Relaxed surfaces of Mg5Zr2Hf7N14 (C2/m)

Miller indices refer to the conventional cell with roughly a = 5.5 Å, b = 22.2 Å, c = 5.5 Å, beta = 109.5°. A slab's termination, or an adsorbate's site, needn't be the most stable one. Unless it was free, the lattice is the bulk crystal's, which may come from another functional.

A (171) slab (35 Hf, 25 Mg, 70 N and 10 Zr atoms), relaxed in r2SCAN:
140
Lattice="8.9826 0 0 2.2347 15.7232 0 0 0 24.0513" pbc="T T F"
N 4.541 0.059 7.547
N 6.729 2.195 7.525
N 2.263 2.301 7.496
N 9.046 4.498 7.492
N 2.201 6.742 7.527
N 6.79 6.796 7.506
N 4.498 9.042 7.513
N 2.297 11.233 7.5
N 6.689 11.175 7.542
N 9.038 13.523 7.504
Hf 4.477 2.242 7.616
Zr 9.005 2.262 7.62
N 4.456 4.449 7.556
Hf 2.271 4.508 7.648
Mg 6.725 4.517 7.556
Mg 4.534 6.748 7.569
Hf 8.95 6.696 7.631
N 8.971 8.929 7.582
Zr 2.277 9.006 7.633
Hf 6.711 8.986 7.624
Hf 4.513 11.256 7.637
Mg 8.965 11.292 7.603
Hf 2.205 13.438 7.641
N 4.428 13.432 7.583
Mg 6.773 13.469 7.564
Mg 4.521 15.705 7.582
Hf 8.942 15.668 7.63
N 11.182 15.714 7.56
N 6.769 0.002 9.708
N 8.995 2.24 9.723
N 4.492 2.266 9.696
N 2.247 4.499 9.711
N 6.771 4.469 9.731
N 9.007 6.76 9.706
N 2.231 8.994 9.743
N 6.756 9.013 9.697
N 4.518 11.268 9.706
N 2.253 13.476 9.716
Mg 2.266 2.246 9.795
Hf 6.737 2.321 9.831
Hf 4.535 4.528 9.803
Mg 8.978 4.513 9.796
Hf 2.307 6.731 9.832
N 4.463 6.771 9.771
Mg 4.51 9.021 9.826
Hf 8.975 9.028 9.827
Mg 2.234 11.241 9.806
N 8.963 11.2 9.802
Hf 6.771 11.292 9.832
Mg 8.971 13.443 9.769
Hf 4.518 13.494 9.808
N 6.726 13.464 9.761
Hf 2.272 15.712 9.822
N 4.46 15.706 9.804
Zr 6.686 6.678 9.851
Zr 6.708 15.683 9.861
Mg 6.743 0.003 12.015
N 8.985 0.04 12.034
N 2.251 2.227 12.017
N 6.723 2.221 11.996
Hf 8.975 2.244 11.985
Mg 4.493 2.264 12.037
Zr 2.265 4.519 12
N 4.5 4.491 12.041
Hf 6.717 4.515 11.999
N 8.978 4.498 12.034
Hf 4.503 6.737 12.013
N 2.232 6.784 12.05
Hf 2.244 8.995 12.026
Mg 6.735 8.995 12.026
N 8.996 9.013 11.998
N 2.256 11.206 12.002
Mg 4.486 11.209 11.992
N 6.708 11.196 11.98
Hf 8.968 11.253 12.038
N 4.492 13.492 12.018
N 8.971 13.499 12.01
Hf 2.261 0.023 12.066
N 4.513 0.045 12.056
N 6.763 6.794 12.071
Mg 8.984 6.781 12.06
N 4.474 8.977 12.053
Zr 2.223 13.471 12.051
Hf 6.754 13.476 12.053
Hf 2.216 2.278 14.229
Zr 6.762 2.307 14.191
N 9.01 2.284 14.247
Hf 8.953 4.496 14.243
Mg 2.254 6.749 14.246
Hf 6.7 6.698 14.219
N 4.507 6.79 14.249
Hf 4.495 8.962 14.224
Mg 8.961 8.969 14.225
Hf 2.181 11.259 14.22
Zr 6.785 11.312 14.201
Hf 8.936 13.462 14.249
Hf 6.734 15.67 14.221
N 2.241 0.027 14.328
Mg 8.97 0.021 14.256
N 4.467 2.265 14.343
N 2.235 4.514 14.335
Mg 4.499 4.547 14.282
N 6.745 4.527 14.29
N 8.953 6.722 14.345
N 2.257 8.996 14.308
N 4.463 11.23 14.345
N 9.008 11.22 14.28
N 2.241 13.492 14.34
Mg 4.493 13.477 14.255
N 6.699 13.521 14.32
N 6.744 0.001 14.355
N 6.715 8.977 14.354
Zr 2.231 0.005 16.431
Hf 6.759 0.025 16.435
Hf 4.529 2.322 16.421
Hf 2.283 4.552 16.411
Mg 4.506 6.698 16.448
Hf 8.958 6.735 16.414
Zr 2.212 8.984 16.418
Hf 6.759 9.004 16.428
Hf 4.521 11.294 16.42
Hf 2.217 13.482 16.404
N 4.507 0.072 16.526
N 6.695 2.208 16.504
N 2.289 2.276 16.491
Mg 8.95 2.285 16.47
N 4.432 4.467 16.547
Mg 6.698 4.521 16.487
N 9.042 4.558 16.469
N 6.782 6.815 16.509
N 8.973 8.948 16.539
N 4.5 9.061 16.469
N 2.287 11.248 16.524
N 6.681 11.194 16.546
Mg 8.937 11.242 16.483
Mg 6.746 13.473 16.495
N 9.014 13.541 16.495
N 2.191 6.757 16.551
N 4.425 13.492 16.56
N 11.207 15.689 16.555

A (10-1) slab (35 Hf, 25 Mg, 70 N and 10 Zr atoms), relaxed in r2SCAN:
140
Lattice="6.3483 0 0 0 22.2531 0 0 0 24.0412" pbc="T T F"
N 3.088 0 7.465
Mg 4.732 1.551 7.55
N 3.093 3.197 7.543
N 0.024 6.38 7.547
N 3.121 6.397 7.491
N 3.125 9.524 7.513
N 3.125 12.729 7.513
N 0.024 15.873 7.547
N 3.121 15.856 7.491
N 3.093 19.056 7.543
Mg 4.732 20.702 7.55
N 0.062 0 7.558
Hf 1.609 1.571 7.595
N 0.067 3.193 7.554
Mg 4.739 4.727 7.561
Hf 1.589 4.769 7.607
Zr 4.719 7.952 7.63
N 0.024 9.532 7.557
Hf 1.601 11.127 7.642
Mg 4.716 11.127 7.615
N 0.024 12.721 7.557
Zr 4.719 14.301 7.63
Hf 1.589 17.484 7.607
Mg 4.739 17.526 7.561
N 0.067 19.06 7.554
Hf 1.609 20.682 7.595
Hf 1.592 7.956 7.666
Hf 1.592 14.297 7.666
N 1.559 1.577 9.689
N 1.562 4.786 9.695
N 1.554 7.956 9.73
N 4.751 7.95 9.743
N 1.546 11.127 9.706
N 1.554 14.297 9.73
N 4.751 14.303 9.743
N 1.562 17.467 9.695
N 1.559 20.676 9.689
Mg 3.164 0 9.772
Hf 6.293 0 9.774
N 4.764 1.567 9.774
Zr 3.212 3.179 9.816
Hf 6.306 3.171 9.797
N 4.761 4.786 9.757
Mg 3.164 6.339 9.795
Hf 6.299 6.307 9.82
Mg 3.164 9.589 9.81
Hf 6.301 9.555 9.823
N 4.781 11.127 9.796
Mg 3.164 12.664 9.81
Hf 6.301 12.698 9.823
Mg 3.164 15.915 9.795
Hf 6.299 15.946 9.82
N 4.761 17.467 9.757
Zr 3.212 19.074 9.816
Hf 6.306 19.082 9.797
N 4.764 20.686 9.774
N 6.318 0 11.991
Mg 1.58 1.526 12.021
Hf 4.755 1.585 12.021
N 0.014 3.16 11.987
Mg 1.58 4.749 12.021
Hf 4.755 4.774 12.021
N 3.167 6.33 12.008
N 6.343 6.33 12.034
Zr 1.58 7.933 12.021
Hf 4.755 7.947 12.021
N 3.167 9.554 12.019
N 6.342 9.554 12.022
Mg 1.58 11.127 12.021
Hf 4.755 11.127 12.021
N 3.167 12.699 12.019
N 6.342 12.699 12.022
Zr 1.58 14.32 12.021
Hf 4.755 14.306 12.021
N 3.167 15.924 12.008
N 6.343 15.924 12.034
Mg 1.58 17.504 12.021
Hf 4.755 17.479 12.021
N 0.014 19.093 11.987
Mg 1.58 20.727 12.021
Hf 4.755 20.668 12.021
N 3.191 0 12.051
N 3.147 3.16 12.054
N 3.147 19.093 12.054
Hf 3.203 3.171 14.244
Zr 6.297 3.179 14.225
Hf 3.21 6.307 14.221
Mg 6.345 6.339 14.247
Hf 3.209 9.555 14.218
Mg 6.345 9.589 14.231
N 4.728 11.127 14.245
Hf 3.209 12.698 14.218
Mg 6.345 12.664 14.231
Hf 3.21 15.946 14.221
Mg 6.345 15.915 14.247
Hf 3.203 19.082 14.244
Zr 6.297 19.074 14.225
Hf 3.216 0 14.267
Mg 6.345 0 14.269
N 4.746 1.567 14.267
N 1.599 4.786 14.346
N 4.748 4.786 14.284
N 1.607 7.956 14.311
N 4.759 7.95 14.298
N 1.615 11.127 14.335
N 1.607 14.297 14.311
N 4.759 14.303 14.298
N 1.599 17.467 14.346
N 4.748 17.467 14.284
N 4.746 20.686 14.267
N 1.602 1.577 14.352
N 1.602 20.676 14.352
Hf 1.552 1.571 16.446
Hf 1.572 4.769 16.434
Hf 1.569 7.956 16.375
Zr 4.79 7.952 16.412
Hf 1.56 11.127 16.4
Mg 4.794 11.127 16.427
Hf 1.569 14.297 16.375
Zr 4.79 14.301 16.412
Hf 1.572 17.484 16.434
Hf 1.552 20.682 16.446
N 3.098 0 16.483
Mg 4.777 1.551 16.491
N 0.068 3.197 16.498
N 3.094 3.193 16.487
Mg 4.77 4.727 16.48
N 3.137 6.38 16.494
N 0.036 9.524 16.528
N 3.137 9.532 16.484
N 0.036 12.729 16.528
N 3.137 12.721 16.484
N 3.137 15.873 16.494
Mg 4.77 17.526 16.48
N 0.068 19.056 16.498
N 3.094 19.06 16.487
Mg 4.777 20.702 16.491
N 0.073 0 16.577
N 0.04 6.397 16.551
N 0.04 15.856 16.551
